Relaxed structures from a DFT study of La on W's site in free-standing monolayer 2H-WSe2

They can include metastable forms and reference structures, such as a clean host or a free molecule. Learned potentials proposed many of the starting structures, and made any amorphous part.

A slab (LaSe72W35, charge +2, net moment 1 μB), relaxed in r2SCAN+rVV10:
108
Lattice="19.7951 0 0 -9.8975 17.143 0 0 0 19" pbc="T T F"
Se 9.898 1.907 7.844
Se 0 2.277 7.785
Se -1.684 4.922 7.81
Se 1.683 4.922 7.81
Se 6.606 7.612 7.847
Se 13.189 7.612 7.847
Se -4.926 10.446 7.845
Se 4.927 10.446 7.846
Se -1.64 10.48 7.844
Se 1.641 10.481 7.844
Se -6.496 13.231 7.825
Se 6.497 13.232 7.826
Se 0.001 13.318 7.844
Se -7.932 16.009 7.772
Se 7.934 16.011 7.773
Se -4.798 16.135 7.81
Se 4.799 16.136 7.812
Se 3.254 1.876 7.89
Se 6.606 1.908 7.854
Se 13.189 1.908 7.854
Se 16.541 1.877 7.891
Se 4.96 4.759 7.853
Se 8.252 4.76 7.856
Se 11.544 4.76 7.857
Se 14.836 4.759 7.853
Se 9.898 7.609 7.853
Se -3.315 7.652 7.851
Se 0 7.679 7.852
Se 3.316 7.653 7.851
Se 8.248 10.457 7.853
Se 11.547 10.457 7.852
Se -3.25 13.299 7.852
Se 3.252 13.299 7.853
Se 9.898 13.344 7.876
Se -1.614 16.181 7.851
Se 1.615 16.181 7.852
W 9.898 0.011 9.523
W 4.942 2.849 9.516
W 14.853 2.849 9.517
W 8.257 2.851 9.521
W 11.538 2.851 9.522
W -1.677 3.098 9.509
W 1.677 3.099 9.509
W 6.599 5.717 9.521
W 9.898 5.712 9.522
W 13.196 5.717 9.521
W -3.322 5.756 9.52
W 0 5.782 9.517
W 3.322 5.756 9.519
W -1.658 8.601 9.523
W 1.658 8.601 9.523
W 4.963 8.567 9.523
W 8.247 8.558 9.522
W 11.548 8.558 9.521
W 14.832 8.567 9.523
W -6.564 11.377 9.52
W -3.28 11.402 9.523
W 0 11.425 9.525
W 3.281 11.402 9.524
W 6.565 11.377 9.521
W 9.898 11.416 9.517
W -8.102 14.152 9.509
W 8.104 14.153 9.511
W -4.888 14.251 9.518
W -1.619 14.271 9.524
W 1.62 14.271 9.524
W 4.889 14.251 9.519
W -6.381 17.038 9.51
W 6.383 17.039 9.511
W -3.253 17.134 9.52
W 3.254 17.134 9.521
La 9.899 17.128 9.472
Se 3.249 1.874 11.132
Se 16.546 1.874 11.133
Se 9.899 13.35 11.148
Se 6.602 1.908 11.185
Se 9.898 1.909 11.2
Se 13.194 1.909 11.185
Se 0.001 2.249 11.214
Se 4.957 4.755 11.185
Se 8.251 4.76 11.187
Se 11.544 4.76 11.187
Se 14.838 4.756 11.186
Se -1.68 4.91 11.221
Se 1.68 4.911 11.221
Se -3.315 7.649 11.193
Se 3.315 7.648 11.193
Se 6.607 7.611 11.197
Se 9.898 7.61 11.191
Se 13.188 7.611 11.197
Se 0 7.673 11.191
Se -4.929 10.447 11.199
Se 4.93 10.447 11.2
Se -1.642 10.479 11.204
Se 1.642 10.479 11.204
Se 8.25 10.46 11.187
Se 11.545 10.46 11.187
Se -6.504 13.239 11.207
Se 6.506 13.24 11.208
Se -3.255 13.301 11.192
Se 0 13.319 11.205
Se 3.256 13.302 11.192
Se -7.956 16.024 11.227
Se 7.959 16.026 11.228
Se -4.809 16.138 11.222
Se 4.81 16.139 11.222
Se -1.617 16.183 11.194
Se 1.618 16.183 11.194

A slab (LaSe72W35, charge +2, net moment 1 μB), relaxed in r2SCAN+rVV10:
108
Lattice="19.7951 0 0 -9.8975 17.143 0 0 0 19" pbc="T T F"
Se -7.88 15.982 7.744
Se 7.884 15.984 7.744
Se 0 2.341 7.754
Se -1.689 4.945 7.841
Se 1.691 4.944 7.841
Se -4.779 16.136 7.842
Se 4.782 16.136 7.842
Se 3.262 1.883 7.907
Se 6.613 1.911 7.894
Se 9.899 1.91 7.891
Se 13.184 1.912 7.893
Se 16.535 1.885 7.906
Se 4.963 4.768 7.893
Se 8.254 4.765 7.902
Se 11.544 4.765 7.901
Se 14.834 4.769 7.893
Se 6.606 7.616 7.894
Se 9.899 7.612 7.898
Se 13.192 7.616 7.894
Se -3.315 7.661 7.899
Se 0.001 7.69 7.897
Se 3.317 7.661 7.899
Se -4.921 10.447 7.894
Se 4.924 10.447 7.893
Se -1.639 10.485 7.896
Se 1.641 10.485 7.896
Se 8.245 10.455 7.891
Se 11.553 10.455 7.891
Se -6.481 13.221 7.855
Se 6.485 13.222 7.854
Se -3.244 13.3 7.898
Se 0.001 13.321 7.896
Se 3.246 13.3 7.898
Se 9.899 13.335 7.887
Se -1.609 16.183 7.9
Se 1.611 16.183 7.899
La -9.894 17.134 9.322
W 4.944 2.852 9.549
W 14.853 2.853 9.548
W -1.676 3.101 9.517
W 1.678 3.101 9.518
W 9.899 11.419 9.547
W -8.103 14.155 9.517
W 8.106 14.156 9.516
W -6.382 17.042 9.521
W 6.386 17.043 9.52
W 9.899 0.015 9.572
W 8.258 2.855 9.566
W 11.539 2.855 9.566
W 6.6 5.72 9.566
W 9.899 5.716 9.568
W 13.197 5.721 9.566
W -3.322 5.76 9.562
W 0.001 5.785 9.552
W 3.323 5.759 9.561
W -1.657 8.604 9.573
W 1.659 8.605 9.573
W 4.964 8.571 9.572
W 8.248 8.562 9.566
W 11.549 8.561 9.566
W 14.833 8.57 9.572
W -6.564 11.381 9.561
W -3.28 11.406 9.574
W 0.002 11.429 9.578
W 3.282 11.407 9.573
W 6.567 11.381 9.561
W -4.888 14.255 9.553
W -1.619 14.276 9.574
W 1.622 14.276 9.573
W 4.891 14.256 9.552
W -3.253 17.139 9.563
W 3.255 17.139 9.562
Se 3.243 1.874 11.149
Se 16.554 1.874 11.148
Se 6.597 1.914 11.226
Se 9.899 1.914 11.246
Se 13.201 1.914 11.225
Se 0.001 2.195 11.18
Se 4.956 4.754 11.226
Se 8.251 4.764 11.233
Se 11.546 4.763 11.233
Se 14.841 4.754 11.225
Se -3.314 7.647 11.241
Se 3.316 7.647 11.241
Se 6.61 7.615 11.244
Se 9.899 7.615 11.236
Se 13.187 7.614 11.244
Se 0.001 7.668 11.237
Se -4.933 10.455 11.247
Se 4.936 10.455 11.246
Se 8.255 10.469 11.225
Se 11.542 10.469 11.226
Se -6.519 13.258 11.236
Se -3.262 13.31 11.238
Se 3.266 13.31 11.237
Se 6.522 13.259 11.235
Se 9.899 13.363 11.161
Se -8.009 16.058 11.193
Se 8.013 16.059 11.192
Se -1.621 16.189 11.242
Se 1.624 16.189 11.241
Se -1.673 4.894 11.251
Se 1.675 4.894 11.251
Se -1.642 10.483 11.255
Se 1.645 10.483 11.255
Se 0.002 13.325 11.256
Se -4.828 16.147 11.252
Se 4.832 16.148 11.251

A slab (LaSe72W35, net moment 3 μB), relaxed in r2SCAN+rVV10:
108
Lattice="19.7951 0 0 -9.8975 17.143 0 0 0 19" pbc="T T F"
Se 0.002 2.232 7.748
Se -7.959 16.023 7.748
Se 7.968 16.024 7.745
Se 6.606 1.908 7.839
Se 9.898 1.91 7.833
Se 13.191 1.909 7.835
Se 4.958 4.763 7.841
Se 8.251 4.762 7.839
Se 11.545 4.762 7.837
Se 14.84 4.764 7.836
Se -1.676 4.885 7.813
Se 1.68 4.883 7.815
Se -3.307 7.647 7.83
Se 3.311 7.646 7.833
Se 6.605 7.613 7.836
Se 9.899 7.614 7.838
Se 13.193 7.614 7.833
Se 0.002 7.663 7.834
Se 4.93 10.449 7.831
Se -4.926 10.451 7.83
Se -1.64 10.479 7.829
Se 1.644 10.478 7.829
Se 8.251 10.464 7.838
Se 11.548 10.465 7.837
Se -6.503 13.245 7.813
Se 6.507 13.244 7.811
Se -3.257 13.308 7.832
Se 0.002 13.323 7.828
Se 3.261 13.308 7.831
Se -4.825 16.152 7.812
Se -1.617 16.183 7.83
Se 1.621 16.183 7.828
Se 4.829 16.152 7.81
Se 3.275 1.887 7.88
Se 16.524 1.888 7.875
Se 9.899 13.359 7.875
W 9.9 0.004 9.501
W 4.954 2.857 9.506
W 8.255 2.856 9.504
W 11.544 2.856 9.501
W 14.844 2.858 9.5
W -1.668 3.043 9.502
W 1.671 3.042 9.505
W 6.603 5.716 9.506
W 9.899 5.712 9.503
W 13.195 5.716 9.501
W -3.319 5.762 9.502
W 0.002 5.778 9.504
W 3.323 5.762 9.506
W -1.653 8.594 9.503
W 1.657 8.593 9.504
W 4.955 8.567 9.505
W 8.248 8.564 9.504
W 11.55 8.564 9.502
W 14.843 8.567 9.502
W -6.564 11.383 9.502
W -3.28 11.41 9.502
W 0.002 11.427 9.502
W 3.283 11.41 9.502
W 6.569 11.383 9.502
W 9.899 11.421 9.503
W -8.095 14.171 9.502
W 8.098 14.173 9.5
W -4.89 14.252 9.502
W -1.624 14.277 9.502
W 1.629 14.277 9.501
W 4.894 14.252 9.5
La -9.894 17.141 9.497
W -6.423 17.062 9.504
W -3.243 17.135 9.504
W 3.247 17.136 9.499
W 6.429 17.064 9.498
Se 3.274 1.886 11.13
Se 16.523 1.886 11.125
Se 9.897 13.361 11.128
Se 6.608 1.907 11.17
Se 9.9 1.909 11.171
Se 13.192 1.908 11.166
Se 4.958 4.763 11.171
Se 8.253 4.761 11.169
Se 11.547 4.761 11.167
Se 14.84 4.763 11.166
Se -1.677 4.883 11.193
Se 1.679 4.883 11.194
Se -3.308 7.647 11.174
Se 3.311 7.647 11.177
Se 6.606 7.614 11.174
Se 9.9 7.614 11.168
Se 13.193 7.614 11.171
Se 0.001 7.664 11.173
Se -4.926 10.451 11.175
Se -1.64 10.48 11.176
Se 1.644 10.48 11.177
Se 4.93 10.452 11.175
Se 8.251 10.466 11.168
Se 11.548 10.466 11.168
Se -6.504 13.246 11.192
Se 6.507 13.246 11.19
Se -3.257 13.308 11.172
Se 0.003 13.324 11.175
Se 3.261 13.309 11.17
Se -4.825 16.151 11.195
Se -1.616 16.183 11.174
Se 1.622 16.183 11.173
Se 4.831 16.153 11.189
Se 0 2.227 11.255
Se -7.965 16.024 11.255
Se 7.969 16.026 11.251

A slab (LaSe72W35, net moment 1 μB), relaxed in r2SCAN+rVV10:
108
Lattice="19.7951 0 0 -9.8975 17.143 0 0 0 19" pbc="T T F"
Se 6.611 1.907 7.83
Se 9.903 1.908 7.826
Se 13.195 1.907 7.83
Se 0.007 2.226 7.752
Se 4.962 4.763 7.83
Se 8.256 4.761 7.829
Se 11.55 4.761 7.83
Se 14.844 4.761 7.83
Se -1.673 4.883 7.808
Se 1.685 4.883 7.809
Se -3.304 7.646 7.822
Se 3.314 7.647 7.821
Se 6.609 7.613 7.826
Se 9.903 7.613 7.83
Se 13.197 7.613 7.826
Se 0.005 7.663 7.824
Se -4.922 10.45 7.822
Se 4.931 10.449 7.822
Se -1.637 10.478 7.819
Se 1.646 10.477 7.819
Se 8.254 10.465 7.831
Se 11.551 10.466 7.83
Se -6.5 13.244 7.808
Se 6.507 13.241 7.807
Se -3.253 13.307 7.824
Se 0.004 13.321 7.819
Se 3.262 13.306 7.824
Se -7.961 16.027 7.752
Se 7.966 16.022 7.751
Se 4.829 16.149 7.807
Se -4.821 16.151 7.809
Se -1.613 16.181 7.821
Se 1.622 16.18 7.822
Se 3.282 1.889 7.871
Se 16.526 1.885 7.872
Se 9.901 13.361 7.872
W 9.902 0.001 9.494
W 4.959 2.857 9.496
W 8.258 2.856 9.495
W 11.547 2.856 9.495
W 14.848 2.856 9.496
W -1.665 3.041 9.498
W 1.678 3.039 9.498
W 6.608 5.715 9.495
W 9.903 5.712 9.495
W 13.198 5.714 9.495
W -3.316 5.762 9.495
W 0.005 5.779 9.496
W 3.329 5.763 9.495
W -4.947 8.566 9.494
W -1.649 8.593 9.494
W 1.659 8.592 9.494
W 4.957 8.566 9.495
W 8.252 8.564 9.495
W 11.553 8.564 9.495
W -6.561 11.381 9.496
W -3.276 11.409 9.494
W 0.005 11.425 9.494
W 3.285 11.408 9.494
W 6.569 11.379 9.496
W 9.902 11.422 9.496
W -8.091 14.172 9.498
W -4.885 14.249 9.496
W 4.893 14.248 9.496
W 8.097 14.168 9.498
W -1.621 14.275 9.494
W 1.63 14.274 9.494
W -6.421 17.068 9.498
W -3.237 17.135 9.496
W 3.247 17.134 9.495
W 6.426 17.062 9.498
La 9.897 17.136 9.503
Se 3.283 1.89 11.125
Se 16.525 1.886 11.123
Se 9.901 13.359 11.123
Se 6.612 1.907 11.161
Se 9.903 1.908 11.164
Se 13.194 1.907 11.161
Se 0.007 2.23 11.247
Se 4.963 4.764 11.161
Se 8.257 4.761 11.16
Se 11.55 4.761 11.16
Se 14.844 4.762 11.161
Se -1.673 4.885 11.185
Se 1.685 4.886 11.183
Se -3.303 7.647 11.167
Se 3.314 7.648 11.168
Se 6.609 7.613 11.164
Se 9.903 7.613 11.16
Se 13.197 7.613 11.163
Se 0.005 7.665 11.165
Se -4.921 10.449 11.168
Se 4.93 10.448 11.168
Se -1.636 10.478 11.169
Se 1.645 10.478 11.169
Se 8.254 10.464 11.161
Se 11.551 10.465 11.161
Se -6.498 13.242 11.185
Se 6.505 13.24 11.186
Se -3.252 13.306 11.165
Se 0.004 13.32 11.169
Se 3.26 13.305 11.165
Se -7.958 16.025 11.248
Se 7.962 16.019 11.249
Se 4.826 16.148 11.186
Se -4.818 16.15 11.184
Se -1.612 16.18 11.168
Se 1.621 16.18 11.168

A slab (LaSe72W35, charge +1, net moment 2 μB), relaxed in r2SCAN+rVV10:
108
Lattice="19.7951 0 0 -9.8975 17.143 0 0 0 19" pbc="T T F"
Se 6.609 1.907 7.836
Se 9.897 1.909 7.829
Se 13.193 1.908 7.837
Se -0.006 2.246 7.77
Se 4.959 4.762 7.835
Se 8.252 4.761 7.835
Se 11.545 4.761 7.839
Se 14.839 4.759 7.836
Se -1.68 4.91 7.798
Se 1.682 4.891 7.811
Se 3.312 7.649 7.827
Se 6.606 7.612 7.832
Se 9.898 7.612 7.835
Se 13.191 7.613 7.829
Se -3.312 7.65 7.832
Se 0.003 7.671 7.832
Se -4.927 10.45 7.827
Se 4.927 10.447 7.828
Se -1.64 10.48 7.824
Se 1.642 10.478 7.826
Se 8.25 10.463 7.836
Se 11.548 10.462 7.836
Se -6.501 13.241 7.812
Se 6.5 13.237 7.813
Se -3.255 13.305 7.832
Se -0.001 13.32 7.825
Se 3.254 13.301 7.833
Se -7.953 16.018 7.752
Se 7.948 16.021 7.771
Se -4.822 16.149 7.812
Se 4.803 16.138 7.799
Se -1.618 16.18 7.828
Se 1.614 16.182 7.833
Se 3.28 1.888 7.87
Se 16.544 1.874 7.886
Se 9.9 13.355 7.871
W 9.893 0.007 9.503
W 4.955 2.856 9.501
W 8.257 2.857 9.502
W 11.542 2.851 9.502
W 14.852 2.851 9.501
W 1.683 3.046 9.501
W -1.662 3.091 9.501
W 6.603 5.714 9.502
W 9.897 5.712 9.502
W 13.197 5.717 9.502
W -3.32 5.756 9.502
W -0.003 5.781 9.501
W 3.325 5.765 9.502
W -1.653 8.599 9.502
W 1.659 8.595 9.502
W 4.955 8.565 9.502
W 8.248 8.563 9.502
W 11.549 8.56 9.502
W 14.836 8.568 9.502
W -6.564 11.381 9.502
W -3.279 11.407 9.502
W 0.001 11.425 9.502
W 3.281 11.404 9.503
W 6.565 11.377 9.502
W 9.899 11.419 9.502
W -8.096 14.163 9.502
W -4.889 14.249 9.502
W 8.099 14.159 9.502
W -1.623 14.275 9.503
W 1.622 14.271 9.503
W 4.886 14.251 9.503
W 6.387 17.033 9.501
La -9.877 17.129 9.495
W -6.419 17.069 9.501
W -3.243 17.133 9.502
W 3.25 17.136 9.502
Se 3.279 1.888 11.132
Se 16.545 1.874 11.116
Se 9.9 13.355 11.132
Se 6.608 1.908 11.168
Se 9.897 1.909 11.176
Se 13.194 1.909 11.168
Se -0.005 2.242 11.229
Se 4.959 4.762 11.168
Se 8.252 4.761 11.169
Se 11.545 4.761 11.166
Se 14.839 4.758 11.167
Se -1.679 4.91 11.204
Se 1.681 4.89 11.191
Se -3.312 7.65 11.172
Se 3.312 7.648 11.177
Se 6.606 7.612 11.173
Se 9.898 7.612 11.169
Se 13.191 7.613 11.175
Se 0.003 7.67 11.172
Se -4.927 10.45 11.177
Se 4.928 10.446 11.178
Se -1.64 10.48 11.18
Se 1.642 10.478 11.179
Se 8.25 10.463 11.169
Se 11.548 10.462 11.168
Se -6.501 13.241 11.192
Se 6.501 13.238 11.192
Se -3.255 13.305 11.173
Se -0.001 13.319 11.18
Se 3.254 13.301 11.173
Se -7.957 16.02 11.248
Se 7.952 16.023 11.229
Se -4.823 16.149 11.192
Se 4.804 16.139 11.205
Se -1.618 16.18 11.177
Se 1.614 16.182 11.173

A slab (LaSe72W35, charge +1), relaxed in r2SCAN+rVV10:
108
Lattice="19.7951 0 0 -9.8975 17.143 0 0 0 19" pbc="T T F"
Se 6.606 1.911 7.829
Se 9.896 1.912 7.818
Se 13.179 1.912 7.826
Se -0.008 2.191 7.794
Se 4.956 4.763 7.825
Se 8.249 4.763 7.825
Se 11.537 4.765 7.823
Se 14.829 4.767 7.824
Se -1.688 4.872 7.819
Se 1.676 4.871 7.812
Se -3.309 7.643 7.814
Se 3.305 7.64 7.817
Se 6.601 7.615 7.821
Se 9.895 7.618 7.827
Se 13.188 7.612 7.819
Se -0.001 7.657 7.818
Se -4.923 10.44 7.82
Se 4.925 10.447 7.822
Se -1.637 10.469 7.812
Se 1.639 10.471 7.813
Se 8.251 10.474 7.827
Se 11.54 10.472 7.83
Se -6.467 13.221 7.784
Se 6.481 13.236 7.791
Se -3.243 13.298 7.82
Se 0.003 13.315 7.813
Se 3.248 13.302 7.819
Se -7.91 16 7.769
Se 7.941 16.027 7.783
Se -4.794 16.141 7.802
Se -1.608 16.179 7.813
Se 1.608 16.18 7.811
Se 4.805 16.155 7.815
Se 3.286 1.875 7.862
Se 16.492 1.895 7.857
Se 9.908 13.401 7.881
W 9.897 0.006 9.49
W 4.946 2.859 9.493
W 8.256 2.856 9.491
W 11.535 2.862 9.491
W 14.834 2.862 9.493
W -1.685 3.006 9.496
W 1.669 3.014 9.496
W 6.602 5.716 9.492
W 9.894 5.715 9.491
W 13.184 5.715 9.491
W -0.001 5.778 9.493
W 3.321 5.755 9.492
W 16.461 5.766 9.492
W -1.655 8.585 9.491
W 1.652 8.588 9.491
W 4.948 8.561 9.491
W 8.243 8.57 9.492
W 11.55 8.568 9.491
W 14.841 8.557 9.491
W -6.562 11.383 9.492
W -3.271 11.399 9.49
W 0 11.42 9.49
W 3.272 11.405 9.491
W 6.568 11.391 9.492
W 9.894 11.443 9.493
W -8.026 14.135 9.495
W -4.878 14.238 9.492
W 4.88 14.241 9.492
W 8.05 14.161 9.495
W -1.615 14.273 9.49
W 1.622 14.276 9.49
W -6.38 17.069 9.496
W -3.226 17.131 9.491
W 3.218 17.137 9.491
W 6.413 17.09 9.496
La 9.933 17.074 9.513
Se 3.289 1.876 11.129
Se 16.488 1.897 11.134
Se 9.908 13.4 11.109
Se 6.608 1.91 11.155
Se 9.897 1.911 11.163
Se 13.177 1.911 11.157
Se -0.008 2.203 11.208
Se 4.957 4.765 11.16
Se 8.25 4.762 11.158
Se 11.537 4.764 11.159
Se 14.828 4.769 11.16
Se -1.689 4.877 11.169
Se 1.677 4.876 11.176
Se -3.309 7.644 11.168
Se 3.305 7.641 11.166
Se 6.601 7.615 11.162
Se 9.896 7.617 11.156
Se 13.189 7.612 11.163
Se -0.001 7.659 11.165
Se -4.922 10.439 11.162
Se 4.924 10.447 11.161
Se -1.637 10.469 11.168
Se 1.638 10.472 11.168
Se 8.25 10.473 11.157
Se 11.541 10.471 11.154
Se -6.463 13.217 11.202
Se 6.478 13.233 11.196
Se -3.241 13.297 11.161
Se 0.003 13.315 11.167
Se 3.246 13.302 11.163
Se -7.898 15.993 11.231
Se 7.929 16.021 11.217
Se -4.789 16.14 11.185
Se -1.606 16.178 11.167
Se 1.607 16.179 11.169
Se 4.799 16.154 11.171

A slab (LaSe72W35, charge +1, net moment 2 μB), relaxed in HSE06:
108
Lattice="19.7233 0 0 -9.8616 17.0809 0 0 0 19" pbc="T T F"
Se 6.587 1.903 7.841
Se 9.862 1.904 7.836
Se 13.144 1.904 7.842
Se -0.005 2.248 7.775
Se 8.223 4.747 7.84
Se 11.503 4.746 7.844
Se 14.785 4.746 7.842
Se 4.942 4.75 7.841
Se -1.674 4.901 7.8
Se 1.676 4.878 7.816
Se -3.3 7.627 7.838
Se 0.004 7.647 7.837
Se 3.3 7.624 7.832
Se 6.582 7.587 7.837
Se 9.862 7.587 7.84
Se 13.144 7.588 7.836
Se -4.907 10.415 7.833
Se -1.634 10.445 7.831
Se 1.636 10.443 7.832
Se 4.909 10.411 7.832
Se 8.22 10.426 7.841
Se 11.508 10.425 7.842
Se -6.476 13.194 7.817
Se 6.475 13.191 7.816
Se -3.244 13.26 7.837
Se -0.001 13.274 7.831
Se 3.241 13.254 7.837
Se -7.918 15.958 7.752
Se 7.911 15.962 7.776
Se -4.803 16.092 7.816
Se -1.612 16.123 7.833
Se 1.607 16.125 7.838
Se 4.78 16.08 7.801
Se 3.272 1.885 7.877
Se 16.484 1.869 7.898
Se 9.865 13.304 7.877
W 9.857 0.008 9.505
W 8.227 2.85 9.504
W 11.501 2.844 9.504
W 14.791 2.848 9.504
W 4.941 2.851 9.503
W 1.681 3.041 9.501
W -1.653 3.095 9.501
W -3.307 5.738 9.504
W 3.312 5.747 9.504
W 6.581 5.697 9.504
W 9.861 5.694 9.504
W 13.15 5.699 9.504
W -0.004 5.765 9.503
W 4.937 8.537 9.504
W 8.219 8.533 9.504
W 11.508 8.531 9.504
W 14.783 8.541 9.505
W -1.646 8.569 9.505
W 1.654 8.566 9.504
W -6.539 11.342 9.504
W 6.541 11.339 9.503
W -3.267 11.369 9.505
W 0 11.387 9.505
W 3.27 11.366 9.504
W 9.863 11.376 9.503
W -8.065 14.111 9.502
W 8.068 14.104 9.502
W -4.871 14.2 9.504
W -1.618 14.226 9.505
W 1.617 14.222 9.505
W 4.867 14.202 9.504
W -6.392 17.01 9.502
W 6.354 16.965 9.502
La -9.838 17.067 9.494
W -3.23 17.073 9.504
W 3.239 17.076 9.505
Se 3.271 1.885 11.127
Se 16.486 1.869 11.106
Se 9.865 13.305 11.127
Se 6.586 1.903 11.166
Se 9.861 1.904 11.173
Se 13.145 1.904 11.167
Se -0.005 2.242 11.224
Se 4.942 4.749 11.166
Se 8.223 4.747 11.168
Se 11.502 4.746 11.165
Se 14.785 4.746 11.167
Se -1.673 4.898 11.206
Se 1.676 4.875 11.19
Se -3.3 7.626 11.171
Se 0.004 7.645 11.171
Se 3.301 7.623 11.176
Se 6.582 7.587 11.17
Se 9.862 7.587 11.168
Se 13.143 7.588 11.173
Se -4.908 10.415 11.176
Se -1.634 10.444 11.178
Se 1.636 10.442 11.177
Se 4.91 10.411 11.175
Se 8.219 10.426 11.166
Se 11.507 10.426 11.166
Se -6.478 13.195 11.191
Se 6.477 13.192 11.19
Se -3.244 13.26 11.172
Se -0.001 13.274 11.178
Se 3.242 13.254 11.172
Se -7.923 15.962 11.248
Se 7.918 15.964 11.224
Se -4.805 16.093 11.19
Se -1.613 16.124 11.176
Se 1.607 16.125 11.171
Se 4.783 16.08 11.206

A slab (LaSe72W35, charge +1), relaxed in HSE06:
108
Lattice="19.7233 0 0 -9.8616 17.0809 0 0 0 19" pbc="T T F"
Se 6.588 1.903 7.841
Se 9.862 1.904 7.836
Se 13.145 1.903 7.842
Se -0.004 2.25 7.777
Se 8.224 4.747 7.84
Se 11.504 4.746 7.844
Se 14.786 4.745 7.842
Se 4.943 4.751 7.84
Se -1.673 4.902 7.8
Se 1.677 4.879 7.816
Se -3.3 7.627 7.838
Se 0.004 7.647 7.837
Se 3.301 7.625 7.832
Se 6.582 7.587 7.837
Se 9.863 7.586 7.84
Se 13.144 7.588 7.836
Se -4.908 10.415 7.833
Se -1.635 10.445 7.831
Se 1.635 10.443 7.832
Se 4.909 10.41 7.832
Se 8.219 10.424 7.84
Se 11.508 10.424 7.841
Se -6.477 13.195 7.817
Se 6.474 13.189 7.816
Se -3.244 13.26 7.837
Se -0.002 13.274 7.831
Se 3.24 13.254 7.837
Se -7.922 15.961 7.754
Se 7.91 15.959 7.778
Se -4.804 16.093 7.817
Se -1.612 16.124 7.833
Se 1.607 16.125 7.839
Se 4.779 16.078 7.801
Se 3.274 1.887 7.876
Se 16.487 1.868 7.899
Se 9.864 13.302 7.876
W 9.856 0.008 9.505
W 8.228 2.85 9.504
W 11.502 2.843 9.505
W 14.793 2.846 9.504
W 4.942 2.851 9.503
W 1.683 3.042 9.502
W -1.652 3.098 9.502
W -3.306 5.738 9.504
W 3.314 5.748 9.504
W 6.582 5.697 9.504
W 9.862 5.694 9.504
W 13.15 5.698 9.505
W -0.004 5.766 9.504
W 4.937 8.537 9.504
W 8.219 8.533 9.504
W 11.508 8.531 9.504
W 14.782 8.541 9.505
W -1.646 8.57 9.505
W 1.654 8.566 9.505
W -6.54 11.342 9.504
W 6.54 11.337 9.504
W -3.268 11.37 9.505
W 0 11.387 9.505
W 3.27 11.366 9.505
W 9.863 11.375 9.503
W -8.067 14.113 9.502
W 8.068 14.102 9.502
W -4.872 14.2 9.504
W -1.619 14.226 9.505
W 1.617 14.221 9.505
W 4.865 14.2 9.504
W -6.394 17.012 9.502
W 6.352 16.963 9.503
La -9.842 17.069 9.495
W -3.23 17.074 9.504
W 3.239 17.075 9.505
Se 3.273 1.887 11.128
Se 16.488 1.868 11.107
Se 9.864 13.303 11.128
Se 6.587 1.903 11.167
Se 9.862 1.904 11.174
Se 13.145 1.903 11.167
Se -0.003 2.244 11.223
Se 4.943 4.75 11.167
Se 8.223 4.747 11.168
Se 11.503 4.746 11.165
Se 14.786 4.745 11.167
Se -1.672 4.9 11.207
Se 1.677 4.877 11.19
Se -3.3 7.626 11.171
Se 0.004 7.646 11.172
Se 3.301 7.624 11.176
Se 6.582 7.587 11.171
Se 9.863 7.586 11.168
Se 13.144 7.588 11.174
Se -4.909 10.416 11.177
Se -1.635 10.445 11.179
Se 1.636 10.443 11.177
Se 4.909 10.41 11.176
Se 8.219 10.425 11.167
Se 11.507 10.425 11.167
Se -6.479 13.196 11.19
Se 6.476 13.19 11.19
Se -3.245 13.261 11.172
Se -0.002 13.274 11.179
Se 3.241 13.254 11.173
Se -7.927 15.964 11.246
Se 7.916 15.961 11.223
Se -4.806 16.094 11.189
Se -1.613 16.124 11.176
Se 1.607 16.125 11.171
Se 4.781 16.078 11.208
